Relaxed point defects in NaK6Cu7Te7 (P63/m)

Each is one defect in a periodic cell, named by the atoms that it adds and removes. Nearby atoms may have rearranged, and its site needn't be the most stable one. Unless it was free, the lattice is the bulk crystal's, which may come from another functional.

Na in place of one Te atom (Cu28K24Na5Te27, charge -3), relaxed in r2SCAN+rVV10:
84
Lattice="11.6835 0 0 5.8417 10.1182 0 0 0 19.4532" pbc="T T T"
K 4.141 1.372 0.033
K 8.408 2.86 0.013
K 12.463 4.347 0.034
K 5.002 5.748 0.017
K 9.098 7.341 0.006
K 13.37 8.671 0.004
Na 0.213 0.064 0.216
Cu 8.307 9.558 2.302
Te 9.274 0.482 2.408
Cu 6.754 0.864 2.42
Na 1.695 1.935 2.437
Te 5.847 3.25 2.432
Cu 3.453 3.996 2.411
Te 9.914 4.866 2.432
Te 14.187 6.302 2.436
Cu 11.675 6.699 2.439
Cu 15.859 8.198 2.437
Te 10.897 9.102 2.436
Cu 10.776 2.495 2.495
Cu 7.392 5.241 2.461
Te 6.609 7.628 2.463
Na 0.175 0.089 4.648
K 4.126 1.356 4.812
K 12.458 4.36 4.844
K 8.417 2.849 4.864
K 4.982 5.736 4.864
K 9.105 7.339 4.854
K 13.38 8.687 4.86
Cu 1.622 1.884 6.953
Cu 9.172 0.503 7.337
Te 6.652 0.955 7.297
Cu 5.815 3.382 7.282
Te 3.306 3.832 7.305
Te 7.509 5.287 7.297
Cu 14.204 6.281 7.304
Te 11.677 6.743 7.288
Cu 6.676 7.721 7.338
Te 15.879 8.222 7.282
Cu 10.016 4.804 7.355
Cu 10.814 9.151 7.406
Te 10.846 2.383 7.453
Te 8.319 9.628 7.463
Na 11.698 0.028 9.648
K 4.14 1.468 9.711
K 8.315 2.889 9.729
K 12.534 4.317 9.701
K 5.002 5.803 9.703
K 9.181 7.196 9.74
K 13.368 8.671 9.705
Te 9.208 0.478 12.143
Cu 3.324 3.832 12.124
Cu 7.505 5.32 12.142
Te 6.662 7.754 12.149
Cu 6.697 0.963 12.157
Te 1.644 1.906 12.151
Cu 10.849 2.389 12.152
Te 5.84 3.388 12.168
Te 10.016 4.817 12.161
Te 14.191 6.265 12.169
Cu 11.687 6.74 12.164
Cu 15.861 8.191 12.167
Te 10.86 9.172 12.152
Cu 8.348 9.632 12.175
Na 0.021 0.022 14.646
K 4.151 1.478 14.588
K 8.332 2.882 14.583
K 12.536 4.303 14.608
K 5.007 5.809 14.603
K 9.182 7.197 14.564
K 13.374 8.688 14.603
Te 8.321 9.633 16.816
Te 10.852 2.375 16.901
Cu 10.817 9.157 16.923
Cu 9.174 0.496 16.985
Te 6.658 0.956 17.018
Cu 5.827 3.384 17.017
Te 3.323 3.846 17.012
Cu 10.022 4.803 16.975
Te 7.515 5.291 17.009
Cu 14.205 6.286 17.014
Te 11.681 6.744 17.002
Cu 6.682 7.726 16.975
Te 15.885 8.218 17.035
Cu 1.643 1.897 17.284

Na in place of one Te atom (Cu28K24Na5Te27, charge -2, atomic moments summing to 0.4 μB), relaxed in r2SCAN+rVV10:
84
Lattice="11.6835 0 0 5.8417 10.1182 0 0 0 19.4532" pbc="T T T"
K 8.406 2.88 0.043
K 13.356 8.651 0.021
Na 5.995 10.021 0.007
K 12.532 4.266 0.082
K 5.01 5.752 0.057
Cu 8.267 9.556 1.853
Te 9.244 0.486 2.313
Cu 3.412 3.917 2.309
Cu 6.738 0.895 2.375
Na 1.636 1.857 2.416
Te 9.998 4.816 2.433
Cu 15.856 8.213 2.448
Te 10.841 9.159 2.437
Te 5.896 3.317 2.476
Cu 7.481 5.283 2.499
Te 14.191 6.31 2.462
Cu 11.673 6.74 2.472
Te 6.619 7.67 2.524
Cu 10.797 2.404 2.953
Na 11.621 0.117 4.787
K 4.059 1.438 4.774
K 4.965 5.739 4.845
K 9.132 7.289 4.831
K 13.381 8.718 4.825
K 8.401 2.86 4.892
K 12.502 4.385 4.879
Cu 1.6 1.938 7.151
Te 6.635 0.971 7.294
Cu 5.81 3.401 7.296
Te 3.304 3.86 7.325
Te 7.497 5.307 7.314
Cu 14.188 6.31 7.312
Te 11.667 6.764 7.324
Cu 6.658 7.735 7.307
Te 15.865 8.241 7.307
Cu 10.791 9.179 7.328
Cu 9.156 0.52 7.352
Cu 10.003 4.831 7.385
Te 8.285 9.655 7.389
Te 10.815 2.406 7.532
Na 11.687 0.047 9.657
K 4.133 1.462 9.711
K 8.289 2.892 9.746
K 12.535 4.338 9.731
K 5.002 5.808 9.709
K 9.163 7.233 9.728
K 13.359 8.686 9.711
Cu 10.853 2.388 12.127
Cu 15.862 8.179 12.149
Te 10.862 9.161 12.15
Te 9.22 0.47 12.164
Cu 6.706 0.949 12.167
Te 1.646 1.899 12.154
Te 5.842 3.379 12.166
Cu 3.328 3.822 12.17
Te 10.013 4.814 12.154
Cu 7.504 5.312 12.167
Te 14.191 6.258 12.164
Cu 11.687 6.731 12.15
Te 6.664 7.751 12.151
Cu 8.352 9.626 12.162
K 4.182 1.471 14.574
K 8.367 2.873 14.596
K 12.524 4.304 14.603
K 5.024 5.799 14.604
K 9.205 7.175 14.563
K 13.383 8.664 14.604
Na 5.881 10.116 14.617
Te 8.342 9.616 16.766
Cu 10.842 9.15 16.925
Cu 9.195 0.483 17.011
Te 6.683 0.949 16.99
Te 10.877 2.358 16.957
Cu 5.847 3.377 17.017
Te 3.342 3.85 16.979
Cu 10.043 4.791 17.011
Te 7.532 5.28 17.008
Cu 14.217 6.283 17.015
Te 11.701 6.727 17.012
Cu 6.701 7.714 16.961
Te 15.902 8.205 17.017
Cu 1.685 1.895 17.087
K 4.19 1.439 19.446
K 9.138 7.281 19.44

Cu in place of one Te atom (Cu29K24Na4Te27, charge -3), relaxed in r2SCAN+rVV10:
84
Lattice="11.6835 0 0 5.8417 10.1182 0 0 0 19.4532" pbc="T T T"
K 8.399 2.868 0.045
K 4.966 5.745 0.047
K 13.412 8.691 0.043
K 4.041 1.394 0.097
K 12.5 4.289 0.072
K 9.12 7.331 0.057
Na 0.317 0.22 0.383
Te 9.377 0.55 2.425
Cu 6.798 0.93 2.429
Cu 1.715 1.78 2.424
Cu 11.14 2.488 2.429
Te 5.729 3.273 2.428
Cu 3.083 3.729 2.428
Te 9.941 4.825 2.432
Cu 7.396 5.211 2.431
Te 14.195 6.272 2.428
Cu 11.673 6.711 2.431
Te 6.65 7.645 2.429
Cu 15.867 8.201 2.429
Te 10.928 9.135 2.429
Cu 8.287 9.72 2.424
Na 0.312 0.226 4.464
K 4.037 1.39 4.76
K 8.401 2.864 4.813
K 12.499 4.287 4.788
K 4.967 5.746 4.814
K 9.117 7.33 4.8
K 13.414 8.692 4.814
Cu 1.636 1.915 7.117
Cu 9.16 0.495 7.326
Te 6.643 0.956 7.272
Cu 5.818 3.385 7.275
Te 3.314 3.851 7.326
Cu 10.015 4.806 7.321
Te 7.509 5.291 7.282
Cu 14.193 6.29 7.305
Te 11.675 6.74 7.268
Cu 6.667 7.721 7.318
Te 15.872 8.215 7.316
Te 10.839 2.377 7.401
Cu 10.807 9.155 7.351
Te 8.305 9.633 7.432
Na 0.014 0.023 9.614
K 4.146 1.457 9.705
K 8.32 2.879 9.71
K 12.517 4.315 9.695
K 5.011 5.794 9.701
K 9.177 7.2 9.715
K 13.352 8.673 9.694
Te 9.212 0.468 12.153
Cu 6.699 0.948 12.156
Te 1.64 1.897 12.156
Cu 10.848 2.383 12.155
Te 5.84 3.375 12.164
Cu 3.322 3.821 12.155
Te 10.011 4.812 12.155
Cu 7.504 5.308 12.156
Te 14.185 6.257 12.156
Cu 11.683 6.731 12.158
Te 6.662 7.742 12.151
Cu 15.859 8.177 12.156
Te 10.855 9.16 12.156
Cu 8.344 9.623 12.157
K 4.149 1.457 14.607
K 8.323 2.88 14.602
K 12.519 4.313 14.616
K 5.011 5.799 14.61
K 9.176 7.201 14.594
K 13.354 8.677 14.618
Na 0.014 0.018 14.693
Te 10.84 2.376 16.911
Te 8.307 9.635 16.875
Cu 9.16 0.497 16.988
Te 6.644 0.961 17.037
Cu 5.819 3.388 17.034
Te 3.315 3.855 16.983
Cu 10.013 4.807 16.988
Te 7.507 5.294 17.03
Cu 14.193 6.294 17.006
Te 11.674 6.741 17.042
Cu 6.668 7.725 16.996
Te 15.872 8.218 17
Cu 10.809 9.158 16.964
Cu 1.638 1.918 17.198

One interstitial Cu atom (Cu57K48Na8Te56, charge +1), relaxed in r2SCAN+rVV10:
169
Lattice="-5.8417 10.1182 -9.7266 5.8417 -10.1182 -9.7266 -17.5252 -10.1182 0" pbc="T T T"
Cu -15.051 -10.591 -17.025
Cu -10.828 -9.167 -17.023
Te -15.818 -8.149 -17.023
Cu -18.348 -7.745 -17.02
Te -11.656 -6.753 -17.023
Cu -14.108 -6.184 -17.022
Te -7.514 -5.299 -17.017
Cu -10.015 -4.79 -17.022
Te -3.323 -3.847 -17.021
Cu -5.831 -3.384 -17.021
Te 0.854 -2.463 -17.024
Cu -1.646 -1.911 -17.022
Te -6.685 -0.985 -17.02
Cu 0.001 -0.005 -17.019
Te -2.559 0.481 -17.024
K -14.175 -12.995 -14.561
K -9.995 -11.551 -14.593
Na -5.849 -10.108 -14.589
K -13.343 -8.671 -14.558
K -9.161 -7.236 -14.585
K -16.695 -5.776 -14.56
K -5.019 -5.796 -14.585
K -12.501 -4.311 -14.58
K -0.848 -4.339 -14.558
K -8.362 -2.882 -14.58
K -4.179 -1.459 -14.557
K -7.544 1.439 -14.579
K -3.339 2.891 -14.559
Na -17.526 -10.113 -14.058
Cu -13.342 -15.418 -12.168
Cu -9.163 -13.944 -12.17
Te -11.676 -13.482 -12.161
Cu -5.01 -12.525 -12.163
Te -7.483 -12.007 -12.172
Te -3.385 -10.589 -12.153
Cu -8.342 -9.635 -12.161
Te -10.847 -9.15 -12.153
Te 0.823 -9.158 -12.163
Cu -4.185 -8.193 -12.159
Te -6.666 -7.743 -12.16
Cu -11.679 -6.738 -12.151
Cu -0.005 -6.743 -12.16
Te -2.511 -6.257 -12.15
Te -14.185 -6.249 -12.152
Cu -7.501 -5.323 -12.158
Te -10.006 -4.816 -12.156
Te 1.675 -4.815 -12.157
Cu -15.005 -3.828 -12.157
Te -17.518 -3.364 -12.161
Cu -10.852 -2.407 -12.155
Te -13.325 -1.892 -12.161
Cu -18.364 -0.956 -12.175
Cu -6.711 -0.964 -12.152
Te -9.227 -0.471 -12.153
Cu -14.183 0.482 -12.158
Te -5.021 0.96 -12.153
Cu -10.026 1.924 -12.157
Te -12.508 2.375 -12.159
Cu -5.846 3.376 -12.162
Te -8.352 3.86 -12.165
Te -4.164 5.305 -12.156
Cu -12.521 -11.074 -12.142
Te -15.045 -10.589 -12.099
Cu -15.855 -8.185 -12.111
Te -18.353 -7.729 -12.104
Cu -19.182 -5.301 -12.148
Cu -3.344 -3.846 -12.141
Te -5.85 -3.373 -12.149
Cu 0.834 -2.404 -12.112
Te -1.653 -1.904 -12.101
Cu -2.511 0.483 -12.112
K -10.851 -15.89 -9.758
K 1.66 -11.58 -9.759
K 2.501 -7.225 -9.756
K -20.014 -2.878 -9.756
K -19.179 1.45 -9.76
K -6.69 5.774 -9.757
K -6.657 -14.424 -9.741
K -14.183 -13.011 -9.712
K -2.52 -13.005 -9.735
K -9.992 -11.549 -9.733
Na -17.519 -10.118 -9.676
Na -5.844 -10.116 -9.733
K -13.345 -8.66 -9.71
K -1.702 -8.677 -9.735
K -9.168 -7.231 -9.726
K -16.675 -5.777 -9.715
K -5.027 -5.802 -9.723
K -12.504 -4.312 -9.725
K -0.836 -4.336 -9.715
K -8.362 -2.884 -9.723
K -15.836 -1.435 -9.731
K -4.184 -1.45 -9.709
Na -11.69 -0.003 -9.727
K -7.542 1.435 -9.73
K -15 2.885 -9.735
K -3.345 2.871 -9.718
K -10.864 4.319 -9.731
Te -13.351 -15.449 -7.293
Te -9.185 -13.959 -7.297
Cu -11.693 -13.503 -7.294
Te -5.016 -12.496 -7.295
Cu -7.495 -12.032 -7.297
Te -12.508 -11.085 -7.297
Cu -15.017 -10.6 -7.296
Cu -3.348 -10.598 -7.294
Te -8.304 -9.643 -7.302
Cu -10.822 -9.155 -7.296
Cu 0.728 -9.137 -7.295
Te -15.877 -8.22 -7.3
Te -4.202 -8.226 -7.29
Cu -18.354 -7.721 -7.294
Cu -6.676 -7.708 -7.296
Te -11.679 -6.743 -7.295
Te -0.009 -6.732 -7.293
Cu -14.193 -6.275 -7.298
Cu -2.528 -6.287 -7.291
Te -19.177 -5.298 -7.294
Te -7.522 -5.299 -7.292
Cu -10.028 -4.792 -7.295
Cu 1.668 -4.804 -7.295
Te -15.018 -3.853 -7.298
Te -3.34 -3.866 -7.293
Cu -17.521 -3.355 -7.292
Cu -5.847 -3.378 -7.296
Te -10.86 -2.367 -7.293
Te 0.831 -2.382 -7.296
Cu -13.344 -1.918 -7.298
Cu -1.661 -1.935 -7.296
Te -18.38 -0.953 -7.296
Te -6.679 -0.963 -7.293
Cu -9.185 -0.473 -7.293
Te -14.153 0.475 -7.304
Te -2.463 0.466 -7.292
Cu -4.984 0.946 -7.294
Te -10.047 1.901 -7.292
Cu -12.523 2.407 -7.296
Te -5.869 3.349 -7.29
Cu -8.373 3.842 -7.292
Cu -4.145 5.191 -7.294
K -14.184 -13.009 -4.877
K -9.992 -11.549 -4.863
Na -17.52 -10.12 -4.913
Na -5.849 -10.108 -4.857
K -13.348 -8.662 -4.882
K -9.168 -7.236 -4.865
K -16.673 -5.78 -4.878
K -5.024 -5.799 -4.865
K -12.506 -4.314 -4.87
K -0.834 -4.335 -4.874
K -8.361 -2.878 -4.865
K -4.179 -1.449 -4.878
K -7.542 1.433 -4.857
K -3.344 2.871 -4.87
Te -15.045 -10.586 -2.488
Cu -15.855 -8.18 -2.479
Te -18.353 -7.728 -2.484
Cu 0.836 -2.405 -2.477
Te -1.652 -1.906 -2.486
Cu -2.509 0.481 -2.474
Te -10.847 -9.15 -2.439
Cu -11.678 -6.737 -2.44
Te -14.184 -6.246 -2.445
Cu -7.5 -5.322 -2.435
Te -10.004 -4.815 -2.437
Cu -3.343 -3.847 -2.447
Te -5.849 -3.372 -2.44
Cu -6.71 -0.963 -2.436
Na -17.52 -10.111 -0.524

One Cu vacancy (Cu55K48Na8Te56, charge -1), relaxed in r2SCAN+rVV10:
167
Lattice="-5.8417 10.1182 -9.7266 5.8417 -10.1182 -9.7266 -17.5252 -10.1182 0" pbc="T T T"
Na -17.524 -10.105 -19.433
Cu -15.016 -10.597 -17.023
Cu -10.845 -9.157 -17.025
Te -15.92 -8.234 -17.029
Cu -18.389 -7.709 -17.024
Te -11.706 -6.772 -17.025
Cu -14.2 -6.314 -17.027
Te -7.488 -5.31 -17.026
Te -3.307 -3.86 -17.02
Cu -5.825 -3.402 -17.02
Te 0.833 -2.376 -17.022
Cu -1.648 -1.92 -17.021
Te -6.684 -0.968 -17.018
Te -2.484 0.468 -17.015
K -9.195 -7.175 -14.665
K -12.435 -4.328 -14.673
K -8.417 -2.936 -14.676
K -14.194 -12.999 -14.59
K -9.994 -11.542 -14.597
Na -17.526 -10.112 -14.609
Na -5.882 -10.089 -14.59
K -13.366 -8.672 -14.62
K -16.684 -5.792 -14.606
K -5.013 -5.799 -14.617
K -0.826 -4.325 -14.588
K -4.172 -1.457 -14.602
K -7.539 1.444 -14.6
K -3.332 2.882 -14.594
Cu -13.336 -15.434 -12.152
Te -11.684 -13.48 -12.158
Cu -5.01 -12.524 -12.155
Cu -12.543 -11.07 -12.161
Te -15.066 -10.584 -12.167
Cu -8.349 -9.635 -12.164
Te -10.856 -9.148 -12.168
Cu -15.857 -8.182 -12.17
Cu -4.188 -8.196 -12.154
Te -18.349 -7.742 -12.162
Te -6.672 -7.744 -12.169
Cu -11.683 -6.736 -12.167
Te -2.513 -6.254 -12.155
Te -14.186 -6.242 -12.178
Cu -19.178 -5.316 -12.165
Cu -7.5 -5.321 -12.174
Te -10.005 -4.815 -12.151
Te 1.679 -4.816 -12.152
Cu -15.007 -3.824 -12.173
Cu -3.336 -3.834 -12.16
Te -17.525 -3.363 -12.164
Te -5.849 -3.367 -12.171
Cu -10.853 -2.409 -12.166
Cu 0.832 -2.405 -12.158
Te -13.323 -1.891 -12.173
Te -1.645 -1.893 -12.159
Cu -18.385 -0.953 -12.162
Cu -6.712 -0.964 -12.18
Te -9.226 -0.474 -12.182
Cu -14.19 0.483 -12.154
Cu -2.506 0.483 -12.167
Te -5.019 0.962 -12.166
Cu -10.03 1.921 -12.163
Cu -5.847 3.377 -12.168
Te -8.354 3.863 -12.163
Te -4.163 5.303 -12.159
Cu -9.166 -13.943 -12.143
Te -7.482 -12.009 -12.14
Te -3.383 -10.59 -12.142
Te 0.822 -9.157 -12.146
Cu -0.006 -6.741 -12.149
Te -12.513 2.373 -12.149
K -10.847 -15.905 -9.713
K -14.194 -12.985 -9.728
K -9.996 -11.55 -9.722
K 1.664 -11.574 -9.71
Na -17.532 -10.102 -9.73
K -13.37 -8.659 -9.736
K -1.699 -8.677 -9.716
K -9.179 -7.223 -9.734
K 2.509 -7.24 -9.721
K -16.695 -5.786 -9.734
K -5.031 -5.784 -9.734
K -12.519 -4.303 -9.734
K -0.834 -4.317 -9.726
K -20.036 -2.877 -9.728
K -8.361 -2.867 -9.731
K -15.839 -1.425 -9.725
K -4.165 -1.439 -9.733
Na -11.71 0.012 -9.72
K -19.202 1.444 -9.7
K -7.533 1.439 -9.734
K -15.037 2.941 -9.66
K -3.335 2.878 -9.731
K -10.854 4.315 -9.7
K -6.67 5.789 -9.727
K -6.59 -14.442 -9.644
K -2.576 -13.052 -9.647
Na -5.832 -10.148 -9.608
Te -13.366 -15.407 -7.298
Te -9.174 -13.977 -7.297
Cu -11.676 -13.482 -7.294
Te -5.057 -12.398 -7.296
Cu -7.53 -11.987 -7.295
Te -12.521 -11.069 -7.297
Cu -15.027 -10.586 -7.299
Cu -3.363 -10.543 -7.293
Te -8.355 -9.599 -7.299
Cu 0.836 -9.163 -7.292
Cu -10.862 -9.124 -7.295
Te -15.889 -8.213 -7.301
Te -4.197 -8.16 -7.291
Cu -18.363 -7.708 -7.294
Cu -6.681 -7.701 -7.294
Te -11.705 -6.725 -7.295
Te -0.003 -6.741 -7.294
Cu -14.212 -6.266 -7.297
Cu -2.508 -6.245 -7.295
Te -19.211 -5.306 -7.297
Te -7.532 -5.286 -7.294
Cu -10.037 -4.787 -7.296
Cu 1.651 -4.79 -7.294
Te -15.027 -3.852 -7.299
Te -3.337 -3.839 -7.293
Cu -17.535 -3.386 -7.295
Cu -5.844 -3.374 -7.297
Te -10.861 -2.369 -7.294
Te 0.822 -2.364 -7.297
Cu -13.349 -1.911 -7.3
Cu -1.661 -1.911 -7.29
Te -18.355 -0.984 -7.296
Te -6.66 -0.962 -7.294
Cu -9.166 -0.491 -7.294
Te -14.139 0.483 -7.303
Te -2.464 0.478 -7.286
Cu -4.983 0.963 -7.292
Te -10.016 1.877 -7.291
Cu -12.483 2.424 -7.299
Te -5.84 3.366 -7.293
Cu -8.354 3.83 -7.29
Cu -4.191 5.317 -7.296
Na -5.835 -10.158 -4.98
K -14.194 -12.988 -4.866
K -9.995 -11.55 -4.873
Na -17.506 -10.102 -4.861
K -13.372 -8.656 -4.857
K -9.177 -7.225 -4.858
K -16.694 -5.786 -4.859
K -5.029 -5.781 -4.856
K -12.522 -4.305 -4.858
K -0.834 -4.312 -4.86
K -8.36 -2.866 -4.859
K -4.163 -1.439 -4.851
K -7.529 1.438 -4.853
K -3.336 2.881 -4.856
Te -15.066 -10.582 -2.434
Te -10.855 -9.149 -2.429
Cu -15.858 -8.18 -2.42
Te -18.349 -7.743 -2.427
Cu -11.682 -6.737 -2.423
Te -14.185 -6.243 -2.407
Cu -7.501 -5.324 -2.419
Te -10.007 -4.813 -2.445
Cu -3.336 -3.835 -2.423
Te -5.849 -3.371 -2.417
Cu 0.831 -2.403 -2.431
Te -1.645 -1.892 -2.417
Cu -6.711 -0.966 -2.414
Cu -2.506 0.483 -2.42
